Relaxed structures from a DFT study of an O vacancy near the interface of nitrided SiO2 on the polar faces of 4H-SiC

They can include metastable forms and reference structures, such as a clean host or a free molecule. Learned potentials proposed many of the starting structures, and made any amorphous part.

A periodic cell (C83H3N13O61Si122, charge +2), relaxed in HSE06:
282
Lattice="11.0972 0 0 -0.4268 11.089 0 -0.4669 -0.38 26.8402" pbc="T T T"
C 7.961 0.616 0.613
C 2.065 2.04 0.729
C 10.094 2.91 0.71
C 3.28 7.263 0.693
C 0.214 7.942 0.698
C 1.2 5.032 0.833
C 6.347 6.491 0.761
N 5.01 1.351 0.942
N 7.099 3.565 0.946
N 8.372 8.763 0.915
N 5.406 9.531 0.897
N 10.553 10.942 0.888
N 4.195 4.259 0.985
N 9.248 5.803 1.005
N 2.46 10.223 0.954
Si 9.753 1.078 1.296
Si 5.021 7.814 1.309
Si 10.05 9.262 1.334
Si 1.597 0.292 1.376
Si 6.652 1.885 1.401
Si 3.78 2.571 1.411
Si 0.816 3.298 1.45
Si 8.757 4.133 1.431
Si 5.842 4.756 1.445
Si 2.955 5.493 1.441
Si 8.044 7.05 1.434
Si 2 8.528 1.363
Si 7.081 9.919 1.354
Si 4.14 10.725 1.401
Si -0.168 6.244 1.481
C 9.683 1.12 3.186
C 4.994 7.747 3.212
C 1.997 8.478 3.242
C 10.129 9.223 3.222
C 7.127 9.999 3.227
C 1.581 0.36 3.25
C 6.714 1.832 3.259
C 3.719 2.571 3.28
C 0.738 3.315 3.283
C 8.837 4.062 3.282
C 5.863 4.802 3.301
C 2.879 5.542 3.294
C -0.116 6.271 3.317
C 7.984 7.034 3.292
C 4.144 10.711 3.269
Si 6.272 0.117 3.913
Si 3.289 0.847 3.916
Si 0.301 1.579 3.891
Si 8.412 2.335 3.899
Si 5.43 3.074 3.925
Si 2.461 3.813 3.928
Si 10.543 4.55 3.929
Si 7.56 5.307 3.934
Si 4.586 6.039 3.92
Si 1.594 6.77 3.925
Si 9.692 7.521 3.926
Si 6.697 8.263 3.896
Si 3.713 8.982 3.89
Si 0.728 9.719 3.893
Si 8.843 10.466 3.865
C 6.277 0.123 5.793
C 3.292 0.857 5.794
C 0.301 1.593 5.769
C 8.417 2.335 5.779
C 5.436 3.078 5.796
C 2.446 3.818 5.795
C 10.55 4.554 5.795
C 7.561 5.306 5.802
C 4.583 6.044 5.795
C 1.59 6.775 5.801
C 9.691 7.523 5.797
C 6.697 8.263 5.783
C 3.714 8.987 5.782
C 0.731 9.722 5.777
C 8.84 10.469 5.755
Si 1.583 0.356 6.409
Si 9.692 1.097 6.403
Si 6.711 1.845 6.43
Si 3.729 2.585 6.423
Si 0.736 3.321 6.415
Si 8.836 4.069 6.415
Si 5.855 4.809 6.434
Si 2.878 5.549 6.426
Si -0.125 6.29 6.42
Si 7.983 7.033 6.432
Si 4.995 7.766 6.434
Si 2.011 8.498 6.436
Si 10.122 9.245 6.423
Si 7.131 9.983 6.42
Si 4.142 10.713 6.43
C 1.586 0.356 8.278
C 9.693 1.095 8.27
C 6.71 1.854 8.306
C 3.736 2.595 8.29
C 0.739 3.327 8.285
C 8.831 4.08 8.276
C 5.851 4.813 8.311
C 2.881 5.553 8.294
C -0.13 6.299 8.285
C 7.984 7.034 8.313
C 4.994 7.767 8.314
C 2.008 8.502 8.323
C 10.122 9.251 8.305
C 7.13 9.985 8.302
C 4.142 10.717 8.314
Si -0.114 -0.114 8.94
Si 7.989 0.621 8.94
Si 5 1.358 8.945
Si 2.038 2.07 8.891
Si 10.096 2.829 8.867
Si 7.134 3.585 8.941
Si 1.167 5.088 8.893
Si 9.272 5.797 8.938
Si 8.415 8.764 8.946
Si 4.147 4.319 8.956
Si 6.275 6.538 8.954
Si 3.29 7.271 8.966
Si 0.295 8.013 8.959
Si 5.423 9.486 8.954
Si 2.432 10.227 8.963
C 2.049 2.064 10.745
C 10.089 2.832 10.709
C 1.169 5.106 10.748
C -0.106 -0.1 10.836
C 7.991 0.631 10.828
C 4.995 1.363 10.832
C 7.141 3.595 10.827
C 9.276 5.8 10.831
C 6.278 6.542 10.842
C 8.417 8.777 10.832
C 5.417 9.48 10.847
C 4.15 4.327 10.857
C 3.281 7.267 10.866
C 0.282 8.015 10.86
C 2.426 10.226 10.866
Si 0.736 3.332 11.143
Si 9.713 1.141 11.434
Si 6.702 1.871 11.441
Si 8.87 4.063 11.435
Si 7.994 7.046 11.44
Si 1.592 0.393 11.506
Si 3.707 2.599 11.465
Si 5.869 4.819 11.484
Si 2.846 5.538 11.497
Si -0.117 6.274 11.494
Si 4.988 7.749 11.5
Si 1.986 8.494 11.493
Si 10.121 9.279 11.479
Si 7.122 9.998 11.458
Si 4.144 10.724 11.465
C 0.738 3.331 12.864
C 9.731 1.174 13.326
C 6.685 1.888 13.307
C 8.909 4.056 13.343
C 8.004 7.062 13.301
C 7.112 10.012 13.342
C 3.691 2.616 13.37
C 5.91 4.834 13.395
C 2.825 5.505 13.432
C -0.123 6.255 13.446
C 4.97 7.724 13.419
C 1.967 8.49 13.376
C 10.114 9.317 13.384
C 4.141 10.715 13.352
C 1.593 0.42 13.487
Si 6.26 0.166 13.948
Si 0.36 1.844 13.888
Si 8.412 2.366 13.906
Si 2.212 3.738 13.884
Si -0.369 4.384 13.892
Si 7.672 5.333 13.919
Si 3.684 8.988 13.933
Si 8.806 10.56 13.941
Si 3.337 0.892 13.999
Si 5.424 3.132 13.993
Si 9.683 7.589 13.958
Si 6.703 8.266 13.97
Si 4.554 5.964 14.057
Si 1.572 6.741 14.091
Si 0.717 9.751 14.072
C 0.733 3.301 15.178
O 8.4 2.216 15.543
O 7.977 5.45 15.531
H 6.719 8.261 15.45
O 3.643 0.972 15.62
O 3.481 8.961 15.554
O 8.559 10.758 15.576
N 6.312 0.429 15.695
O 4.548 5.679 15.697
N 9.518 7.785 15.672
N 5.372 3.113 15.758
N 0.726 9.451 15.824
N 1.641 6.823 15.872
Si 7.938 0.787 16.172
Si 5.053 1.473 16.285
H 0.714 3.274 16.265
Si 2.127 8.47 16.298
Si 9.008 6.321 16.419
Si 5.002 4.503 16.739
O 10.38 5.46 16.71
Si -0.625 8.793 16.709
Si 0.622 6.284 17.181
O 6.095 5.204 17.734
O 8.236 6.764 17.737
O 0.045 7.711 17.734
O 7.979 0.945 17.753
O 3.905 3.929 17.839
O 2.588 8.502 17.83
O 4.867 1.513 17.9
O 9.745 9.687 17.86
Si 6.864 6.405 18.485
O 1.176 5.688 18.613
O 5.97 7.756 18.598
Si 3.957 2.577 18.738
O 0.24 0.639 18.894
O 2.477 1.985 19.008
Si 7.608 0.454 19.224
O 5.974 10.456 19.212
Si 9.946 10.469 19.25
Si 2.501 8.887 19.375
O 2.059 10.436 19.477
Si 1.684 0.742 19.624
Si 5.57 8.931 19.631
O 8.924 -0.249 19.821
O 7.418 5.96 19.937
Si 0.717 6.413 20.021
O 4.001 8.816 19.985
O 7.415 1.786 20.126
O 10.174 6.306 20.129
O 1.481 7.859 20.12
O 4.603 2.763 20.206
O -0.494 9.826 20.634
Si 8.806 5.639 20.698
O 8.9 4.007 20.755
O 6.434 8.638 20.974
O 1.351 0.865 21.23
Si 7.893 2.849 21.248
O 1.221 5.662 21.39
Si 5.12 2.681 21.713
O 6.516 3.491 21.826
Si 0.091 10.709 21.871
O 8.591 6.2 22.2
O 5.487 1.18 22.251
Si 6.593 9.286 22.412
O 8.644 2.078 22.482
O 7.472 10.64 22.471
O 3.98 3.207 22.712
O 10.438 0.174 22.845
O 1.06 9.871 22.869
Si 1.348 5.803 22.98
O 5.147 9.727 22.989
Si 8.928 0.616 23.055
Si 5.16 0.127 23.403
Si 7.743 6.705 23.444
O 2.427 6.914 23.44
O 7.299 8.247 23.384
O 1.843 4.402 23.617
O 3.605 0.178 23.697
O 6.442 5.778 23.687
O -0.035 6.211 23.718
Si 3.236 3.714 24.031
Si 1.953 10.322 24.132
O 8.631 0.684 24.729
O 6.007 0.443 24.83
O 4.251 4.73 24.768
Si 5.337 5.917 24.843
O 8.678 6.71 24.754
O 4.619 7.369 24.758
Si 3.015 7.533 24.8
O 2.549 9.06 24.915
Si 10.156 6.219 25.036
O 2.825 2.532 25.074
O 1.535 0.16 25.152
O 0.198 2.363 25.185
O 9.931 4.601 25.398
Si 7.358 0.41 25.642
Si 1.612 1.669 25.7
Si 10.209 3.179 25.976
O 2.538 6.712 26.127
O -0.261 7.207 26.132
O 6.16 5.875 26.225
H 0.872 4.762 26.592

A periodic cell (C83H3N13O61Si122, charge +1, net moment 1 μB), relaxed in HSE06:
282
Lattice="11.0972 0 0 -0.4268 11.089 0 -0.4669 -0.38 26.8402" pbc="T T T"
C 7.961 0.605 0.642
C 2.045 2.013 0.732
C 10.072 2.814 0.69
C 6.327 6.471 0.739
C 3.27 7.235 0.698
C 0.181 7.86 0.68
C 1.178 4.993 0.842
N 4.992 1.319 0.941
N 7.081 3.542 0.937
N 8.356 8.725 0.91
N 5.394 9.506 0.896
N 10.535 10.899 0.893
N 4.177 4.229 0.98
N 9.237 5.758 0.993
N 2.44 10.186 0.951
Si 9.723 1.04 1.333
Si 5.009 7.793 1.306
Si 1.975 8.486 1.343
Si 10.034 9.213 1.307
Si 7.08 9.913 1.334
Si 1.577 0.264 1.365
Si 6.654 1.85 1.373
Si 3.759 2.54 1.401
Si 0.743 3.263 1.39
Si 8.757 4.068 1.394
Si 5.828 4.726 1.422
Si 2.922 5.458 1.423
Si 8.033 7.012 1.415
Si 4.125 10.698 1.39
Si -0.18 6.186 1.48
C 1.567 0.33 3.248
C 9.674 1.078 3.217
C 4.98 7.72 3.21
C 1.977 8.446 3.233
C 10.117 9.185 3.213
C 7.115 9.967 3.224
C 6.697 1.808 3.251
C 3.705 2.544 3.276
C 0.717 3.278 3.259
C 8.826 4.025 3.266
C 5.849 4.779 3.288
C 2.863 5.513 3.287
C -0.134 6.232 3.322
C 7.97 7.001 3.281
C 4.129 10.683 3.265
Si 6.261 0.092 3.898
Si 3.276 0.822 3.904
Si 0.29 1.554 3.886
Si 8.397 2.303 3.89
Si 5.417 3.048 3.909
Si 2.433 3.781 3.905
Si 10.531 4.508 3.916
Si 7.551 5.273 3.913
Si 4.57 6.01 3.905
Si 1.577 6.738 3.913
Si 9.68 7.487 3.913
Si 6.685 8.236 3.883
Si 3.696 8.955 3.877
Si 0.712 9.69 3.881
Si 8.831 10.43 3.862
C 6.267 0.101 5.788
C 3.282 0.836 5.79
C 0.293 1.571 5.772
C 8.405 2.313 5.778
C 5.425 3.059 5.789
C 2.432 3.797 5.786
C 10.539 4.528 5.792
C 7.552 5.283 5.792
C 4.571 6.023 5.788
C 1.579 6.754 5.797
C 9.68 7.5 5.792
C 6.686 8.24 5.778
C 3.702 8.965 5.777
C 0.719 9.7 5.773
C 8.83 10.441 5.758
Si 1.574 0.335 6.401
Si 9.683 1.075 6.394
Si 6.7 1.826 6.419
Si 3.718 2.567 6.409
Si 0.726 3.3 6.407
Si 8.826 4.047 6.405
Si 5.846 4.789 6.421
Si 2.867 5.527 6.413
Si -0.136 6.267 6.408
Si 7.973 7.01 6.42
Si 4.985 7.745 6.422
Si 2 8.477 6.426
Si 10.112 9.222 6.415
Si 7.121 9.961 6.411
Si 4.132 10.693 6.419
C 1.581 0.342 8.277
C 9.686 1.081 8.269
C 6.702 1.841 8.303
C 3.728 2.583 8.285
C 0.733 3.315 8.285
C 8.823 4.067 8.273
C 5.844 4.801 8.306
C 2.874 5.539 8.289
C -0.137 6.285 8.282
C 7.978 7.021 8.309
C 4.987 7.754 8.31
C 2.001 8.488 8.32
C 10.116 9.236 8.304
C 7.123 9.971 8.3
C 4.135 10.704 8.31
Si -0.119 -0.126 8.933
Si 7.982 0.609 8.931
Si 4.992 1.347 8.937
Si 2.032 2.058 8.885
Si 10.09 2.818 8.861
Si 7.128 3.574 8.933
Si 4.141 4.308 8.947
Si 1.16 5.077 8.887
Si 9.266 5.785 8.931
Si 6.27 6.527 8.945
Si 8.409 8.751 8.939
Si 5.416 9.474 8.947
Si 3.283 7.258 8.958
Si 0.289 8 8.952
Si 2.426 10.214 8.957
C 2.046 2.06 10.745
C 10.086 2.829 10.707
C 1.165 5.103 10.747
C -0.107 -0.105 10.833
C 7.987 0.627 10.825
C 4.99 1.359 10.83
C 7.138 3.592 10.824
C 9.274 5.797 10.83
C 6.277 6.54 10.84
C 8.415 8.774 10.831
C 5.413 9.476 10.845
C 4.147 4.324 10.855
C 3.278 7.263 10.864
C 0.28 8.009 10.859
C 2.424 10.221 10.867
Si 0.733 3.329 11.14
Si 9.711 1.138 11.425
Si 6.698 1.869 11.435
Si 8.867 4.062 11.429
Si 7.993 7.045 11.438
Si 1.591 0.39 11.503
Si 3.706 2.597 11.462
Si 5.867 4.818 11.478
Si 2.843 5.536 11.494
Si -0.119 6.272 11.494
Si 4.985 7.747 11.494
Si 1.984 8.49 11.493
Si 10.121 9.275 11.474
Si 7.119 9.995 11.452
Si 4.141 10.721 11.463
C 0.738 3.335 12.863
C 9.732 1.177 13.317
C 6.684 1.895 13.304
C 8.908 4.063 13.341
C 8.008 7.07 13.304
C 7.114 10.017 13.339
C 3.694 2.623 13.371
C 5.913 4.844 13.392
C 2.824 5.51 13.435
C 4.969 7.73 13.415
C 1.967 8.493 13.381
C 10.12 9.321 13.383
C 4.143 10.718 13.355
C 1.597 0.426 13.491
C -0.124 6.261 13.455
Si 6.263 0.173 13.946
Si 0.36 1.848 13.885
Si 8.414 2.371 13.894
Si 2.211 3.743 13.883
Si -0.371 4.389 13.891
Si 7.675 5.343 13.924
Si 3.684 8.991 13.936
Si 8.811 10.562 13.931
Si 3.343 0.9 14.002
Si 5.428 3.146 13.993
Si 9.686 7.599 13.968
Si 6.702 8.272 13.966
Si 4.555 5.972 14.051
Si 1.571 6.747 14.102
Si 0.722 9.758 14.078
C 0.729 3.307 15.178
H 6.716 8.269 15.447
O 8.415 2.224 15.53
O 7.979 5.473 15.538
O 3.665 0.994 15.622
O 3.482 8.962 15.559
O 8.576 10.758 15.568
N 6.329 0.446 15.694
O 4.554 5.702 15.693
N 9.523 7.815 15.686
N 5.391 3.146 15.763
N 0.736 9.47 15.836
N 1.637 6.833 15.888
Si 7.96 0.794 16.157
Si 5.075 1.5 16.283
H 0.709 3.281 16.265
Si 2.134 8.48 16.321
Si 8.992 6.36 16.436
Si 5.02 4.544 16.748
O 10.358 5.495 16.749
Si -0.62 8.83 16.73
Si 0.613 6.309 17.203
O 8.043 0.951 17.733
O 8.2 6.838 17.732
O 0.061 7.748 17.745
O 6.072 5.305 17.753
O 4.901 1.544 17.896
O 3.939 3.96 17.852
O 2.623 8.512 17.85
O 9.778 9.725 17.907
Si 6.841 6.503 18.518
O 1.163 5.723 18.64
Si 3.982 2.597 18.736
O 5.973 7.859 18.712
O 0.219 0.712 18.914
O 2.489 2.015 18.935
Si 7.618 0.495 19.198
O 5.952 10.545 19.166
Si 9.949 10.529 19.296
Si 2.513 8.93 19.392
O 2.024 10.469 19.433
Si 1.691 0.798 19.593
Si 5.581 9.06 19.724
O 8.904 -0.226 19.845
O 7.401 6.083 19.971
Si 0.699 6.467 20.042
O 4.002 8.916 20.049
O 7.423 1.848 20.054
O 10.15 6.423 20.102
O 1.497 7.897 20.137
O 4.598 2.746 20.218
O 8.89 4.08 20.571
Si 8.807 5.707 20.67
O -0.487 9.957 20.711
Si 7.924 2.927 21.143
O 6.484 8.948 21.071
O 1.424 0.974 21.2
O 1.123 5.69 21.411
Si 5.175 2.64 21.709
O 6.548 3.505 21.78
Si 0.602 -0.239 21.909
O 5.571 1.135 22.204
O 8.622 6.121 22.213
O 8.783 2.214 22.328
Si 6.77 9.431 22.567
O 8.096 -0.302 22.811
O 4.071 3.115 22.761
O 1.185 9.998 22.84
O 10.594 0.392 22.933
Si 1.264 5.712 23.014
Si 9.102 0.895 23.144
O 7.512 8.257 23.331
O 5.363 9.818 23.25
Si 7.769 6.675 23.44
Si 5.317 0.242 23.524
O 1.906 4.318 23.489
O 2.246 6.9 23.489
O 6.389 5.854 23.615
O 3.751 0.21 23.805
O -0.122 5.882 23.816
Si 3.267 3.669 24.026
Si 2.057 10.373 24.151
O 4.248 4.725 24.746
O 4.544 7.355 24.67
O 6.185 0.788 24.828
O 8.828 1.427 24.836
Si 5.307 5.935 24.801
O 8.618 6.534 24.789
Si 2.947 7.515 24.794
O 2.553 9.057 24.903
O 2.812 2.542 25.099
Si 10.03 5.883 25.12
O 1.601 0.157 25.169
O 0.183 2.286 25.178
O 9.663 4.261 25.358
Si 7.532 0.279 25.595
Si 1.591 1.672 25.713
Si 9.832 2.697 25.713
O 2.519 6.702 26.133
O 6.12 5.914 26.189
O -0.343 6.959 26.151
H 0.758 4.649 26.591

A periodic cell (C83H3N13O61Si122), relaxed in HSE06:
282
Lattice="11.0972 0 0 -0.4268 11.089 0 -0.4669 -0.38 26.8402" pbc="T T T"
C 8.004 0.701 0.574
C 2.02 2.047 0.731
C 3.282 7.281 0.703
C 0.189 7.909 0.69
C 10.103 2.903 0.839
C 6.324 6.512 0.753
N 5.003 1.363 0.943
C 1.194 5.038 0.871
N 8.366 8.771 0.906
N 5.401 9.555 0.888
N 10.537 10.951 0.928
N 7.095 3.595 0.969
N 4.186 4.269 0.988
N 9.239 5.807 1.034
N 2.441 10.233 0.961
Si 5.019 7.846 1.308
Si 1.98 8.532 1.342
Si 10.038 9.265 1.309
Si 7.102 10 1.265
Si 1.57 0.309 1.378
Si 9.721 1.108 1.365
Si 6.683 1.885 1.363
Si 3.753 2.574 1.38
Si 0.746 3.312 1.433
Si 5.835 4.766 1.438
Si 2.933 5.501 1.429
Si 8.037 7.063 1.417
Si 4.133 10.744 1.381
Si 8.77 4.12 1.459
Si -0.171 6.229 1.49
C 4.986 7.762 3.215
C 1.983 8.483 3.239
C 10.12 9.221 3.222
C 7.124 10.018 3.197
C 1.573 0.365 3.266
C 9.681 1.114 3.252
C 6.706 1.846 3.254
C 3.707 2.579 3.272
C 0.737 3.319 3.303
C 8.823 4.074 3.32
C 5.852 4.816 3.305
C 2.873 5.551 3.298
C -0.127 6.27 3.336
C 7.97 7.044 3.291
C 4.136 10.721 3.264
Si 6.272 0.129 3.888
Si 3.282 0.857 3.903
Si 0.298 1.591 3.903
Si 8.401 2.338 3.907
Si 5.421 3.078 3.905
Si 2.446 3.816 3.918
Si 10.541 4.545 3.936
Si 7.549 5.317 3.932
Si 4.576 6.05 3.909
Si 1.584 6.773 3.917
Si 9.682 7.523 3.916
Si 6.692 8.288 3.871
Si 3.701 8.994 3.874
Si 0.715 9.725 3.883
Si 8.833 10.468 3.863
C 6.272 0.128 5.788
C 3.286 0.863 5.795
C 0.298 1.596 5.79
C 8.407 2.34 5.795
C 5.428 3.084 5.793
C 2.443 3.824 5.801
C 10.544 4.556 5.812
C 7.551 5.315 5.81
C 4.575 6.052 5.795
C 1.583 6.78 5.804
C 9.682 7.526 5.8
C 6.69 8.273 5.777
C 3.705 8.994 5.779
C 0.722 9.725 5.78
C 8.832 10.466 5.766
Si 1.578 0.359 6.403
Si 9.686 1.098 6.399
Si 6.702 1.85 6.42
Si 3.724 2.591 6.413
Si 0.733 3.325 6.414
Si 8.828 4.074 6.411
Si 5.847 4.814 6.424
Si 2.872 5.553 6.416
Si -0.133 6.293 6.413
Si 7.973 7.041 6.422
Si 4.989 7.774 6.419
Si 2.003 8.503 6.426
Si 10.114 9.246 6.417
Si 7.124 9.988 6.411
Si 4.137 10.719 6.415
C 1.582 0.357 8.282
C 9.687 1.096 8.276
C 6.703 1.855 8.308
C 3.731 2.597 8.291
C 0.734 3.33 8.294
C 8.824 4.082 8.282
C 5.845 4.815 8.311
C 2.876 5.555 8.294
C -0.136 6.302 8.288
C 7.978 7.039 8.313
C 4.989 7.77 8.31
C 2.003 8.504 8.322
C 10.117 9.253 8.309
C 7.123 9.988 8.303
C 4.137 10.72 8.312
Si -0.118 -0.112 8.935
Si 7.984 0.623 8.934
Si 4.994 1.359 8.938
Si 2.033 2.071 8.886
Si 10.09 2.831 8.865
Si 7.128 3.587 8.935
Si 4.142 4.321 8.947
Si 1.162 5.09 8.889
Si 9.265 5.799 8.932
Si 6.27 6.54 8.943
Si 8.41 8.766 8.939
Si 5.417 9.488 8.945
Si 3.285 7.272 8.955
Si 0.29 8.015 8.952
Si 2.428 10.228 8.955
C 2.046 2.063 10.746
C 10.083 2.832 10.713
C 1.164 5.105 10.748
C -0.109 -0.1 10.838
C 7.987 0.631 10.829
C 4.991 1.363 10.832
C 7.137 3.595 10.828
C 9.271 5.798 10.832
C 6.275 6.542 10.837
C 8.414 8.777 10.831
C 5.412 9.481 10.844
C 4.146 4.325 10.854
C 3.279 7.266 10.86
C 0.278 8.014 10.858
C 2.423 10.225 10.865
Si 0.731 3.331 11.139
Si 9.708 1.141 11.433
Si 6.699 1.871 11.437
Si 8.864 4.061 11.435
Si 7.99 7.046 11.433
Si 1.59 0.392 11.502
Si 3.704 2.598 11.46
Si 5.865 4.82 11.475
Si 2.843 5.537 11.488
Si -0.122 6.273 11.487
Si 4.985 7.748 11.489
Si 1.984 8.491 11.484
Si 10.118 9.278 11.473
Si 7.118 9.997 11.451
Si 4.139 10.723 11.46
C 0.734 3.328 12.863
C 9.728 1.171 13.33
C 6.684 1.886 13.306
C 8.001 7.061 13.297
C 7.11 10.01 13.336
C 3.689 2.614 13.368
C 8.903 4.051 13.353
C 5.908 4.834 13.388
C 2.824 5.501 13.424
C -0.129 6.251 13.44
C 4.969 7.721 13.408
C 1.968 8.482 13.368
C 10.114 9.314 13.382
C 4.138 10.711 13.35
C 1.594 0.418 13.49
Si 6.257 0.163 13.941
Si 0.359 1.84 13.887
Si 8.408 2.358 13.919
Si 2.21 3.735 13.879
Si -0.373 4.381 13.891
Si 7.667 5.335 13.921
Si 3.684 8.98 13.923
Si 8.804 10.555 13.94
Si 3.338 0.891 14.003
Si 5.423 3.132 13.985
Si 4.552 5.962 14.047
Si 9.679 7.585 13.955
Si 6.699 8.264 13.962
Si 1.565 6.73 14.08
Si 0.721 9.743 14.063
C 0.733 3.3 15.177
H 6.711 8.26 15.442
O 7.961 5.467 15.534
O 3.489 8.933 15.544
O 3.652 0.98 15.624
O 8.395 2.193 15.558
O 8.553 10.741 15.574
N 6.308 0.42 15.683
N 5.383 3.119 15.748
O 4.551 5.682 15.687
N 9.511 7.789 15.668
N 0.746 9.428 15.807
N 1.628 6.792 15.859
Si 7.929 0.759 16.185
Si 5.069 1.479 16.283
H 0.718 3.272 16.264
Si 2.134 8.432 16.282
Si 8.986 6.338 16.432
Si 5.027 4.514 16.729
O 10.352 5.457 16.706
Si -0.607 8.787 16.693
Si 0.607 6.263 17.179
O 6.124 5.221 17.704
O 8.215 6.804 17.745
O 0.035 7.693 17.717
O 7.928 0.874 17.765
O 3.956 3.949 17.847
O 2.594 8.422 17.808
O 9.818 9.717 17.831
O 4.93 1.531 17.899
Si 6.878 6.38 18.534
O 1.147 5.67 18.613
Si 4.018 2.594 18.744
O 0.269 0.706 18.826
O 5.974 7.704 18.762
O 2.526 2.008 18.894
Si 10.038 10.5 19.223
Si 7.641 0.385 19.265
Si 2.458 8.876 19.335
O 2.05 10.44 19.317
O 6.029 10.367 19.323
Si 1.731 0.776 19.522
O 9.008 -0.274 19.77
Si 5.524 8.883 19.779
O 7.442 5.817 19.931
Si 0.666 6.404 20.022
O 3.93 8.819 19.983
O 7.456 1.726 20.142
O 10.125 6.247 20.103
O 1.425 7.859 20.077
O 4.616 2.758 20.229
O -0.331 9.886 20.577
Si 8.808 5.527 20.745
O 8.941 3.9 20.842
O 1.481 0.94 21.124
O 6.162 8.561 21.218
Si 7.938 2.721 21.331
O 1.133 5.697 21.405
Si 5.147 2.599 21.743
Si 0.29 10.765 21.82
O 6.557 3.391 21.871
O 5.487 1.074 22.193
O 8.572 6.112 22.222
O 7.722 10.42 22.186
O 8.661 1.878 22.52
Si 6.672 9.262 22.562
O 10.613 0.152 22.765
O 4.022 3.087 22.775
O 1.385 10.042 22.773
Si 9.051 0.377 23.005
Si 1.24 5.752 23.011
O 7.383 8.151 23.441
O 5.486 9.918 23.431
O 1.876 4.356 23.461
Si 7.729 6.593 23.491
O 2.214 6.944 23.488
Si 5.407 0.34 23.637
O 6.386 5.706 23.665
O -0.146 5.94 23.805
O 3.854 0.269 24.021
Si 3.192 3.653 24.028
Si 2.127 10.422 24.173
O 8.714 0.106 24.575
O 4.538 7.302 24.599
O 6.307 1.098 24.785
O 4.194 4.674 24.78
Si 5.27 5.872 24.811
O 8.607 6.5 24.822
Si 2.955 7.535 24.782
O 2.588 9.08 24.914
O 1.55 0.155 25.123
O 2.605 2.571 25.076
Si 10.049 5.918 25.148
O -0.089 2.123 25.251
O 9.768 4.337 25.481
Si 7.773 1.025 25.554
Si 1.407 1.661 25.696
Si 9.603 2.744 25.833
O 2.544 6.734 26.137
O 6.073 5.915 26.204
O -0.334 7.024 26.157
H 0.751 4.655 26.62
